Computed properties of PtS2Cl2 (C2/m)

The starting structure is a guess, made by putting other elements into another crystal's structure, and relaxing or resizing it with learned potentials.

VASP relaxed the cell in HSE06+D3, with PBE PAW potentials (S, Cl, Pt), a 450 eV cutoff, Gaussian smearing of 0.02 eV, 25% exact exchange screened at 0.2 1/Å, Pulay mixing, and energies, forces and stresses corrected to twice the k-points along each axis by r2SCAN's change. That geometry also served for G0W0@r2SCAN (VASP). A copy was also relaxed with r2SCAN+D3(BJ) (our DFT code).

Computing times, on virtual CPUs of a shared AMD EPYC server
Method | k-points | One run
HSE06+D3 (VASP) | 4×4×4 | not given
r2SCAN+D3(BJ) (our DFT code) | 7×6×7 | 47 s on 1 CPU
r2SCAN+rVV10 (VASP) | 7×6×7 | not given
TASK (VASP) | 7×6×7 | not given
HISS (our DFT code) | 4×4×4 | 47 s on 1 CPU
G0W0@r2SCAN (VASP) | 5×4×5 | not given
evGW0@r2SCAN (VASP) | 5×4×5 | not given
One run is the wall time to compute the 5-atom cell from scratch, at fixed geometry with those k-points, plus any analysis of its bands, orbitals and charges, which differs between methods. Semilocal runs correct the energies, forces and stresses of HSE06+D3 (VASP) and HISS (our DFT code) for a coarse k-mesh, and a single run's time leaves them out.

The G0W0@r2SCAN gap is rough, as its basis and k-mesh aren't fully converged. Spin-orbit coupling is left out of the properties listed below, though the crystal holds Pt. The formation energy's elemental references include the S8 molecule. HSE06+D3 (VASP): In tests on layered crystals, this functional mostly had a layer's own lattice within 1%, but put the layers 2 to 3% too far apart. The HSE06+D3 k-mesh is coarse, which can put its gap about 0.05 eV off.

data_PtS2Cl2
_symmetry_space_group_name_H-M 'C2/m'
_symmetry_Int_Tables_number 12
_cell_length_a 13.837
_cell_length_b 3.584
_cell_length_c 4.314
_cell_angle_alpha 90
_cell_angle_beta 98.72
_cell_angle_gamma 90
loop_
_atom_site_label
_atom_site_fract_x
_atom_site_fract_y
_atom_site_fract_z
S1 0.4485 0 0.3001
Cl1 0.1604 0 0.2471
Pt1 0 0 0

Property | Method and value
Band gap (eV) | HSE06+D3 gives 1.40, G0W0@r2SCAN gives 1.71, r2SCAN+D3(BJ) gives 0.92
Formation energy (eV/atom) | r2SCAN+D3(BJ) gives −0.553
Volume per atom (Å³) | HSE06+D3 gives 21.14, r2SCAN+D3(BJ) gives 20.74

In HSE06+D3 the valence edge is mainly S p; the conduction edge is mainly Pt d and S p. The self-consistent evGW0@r2SCAN in the program VASP gives a band gap of 1.82 eV.

At 0 K, rVV10 in the program VASP finds no imaginary vibration at the zone centre.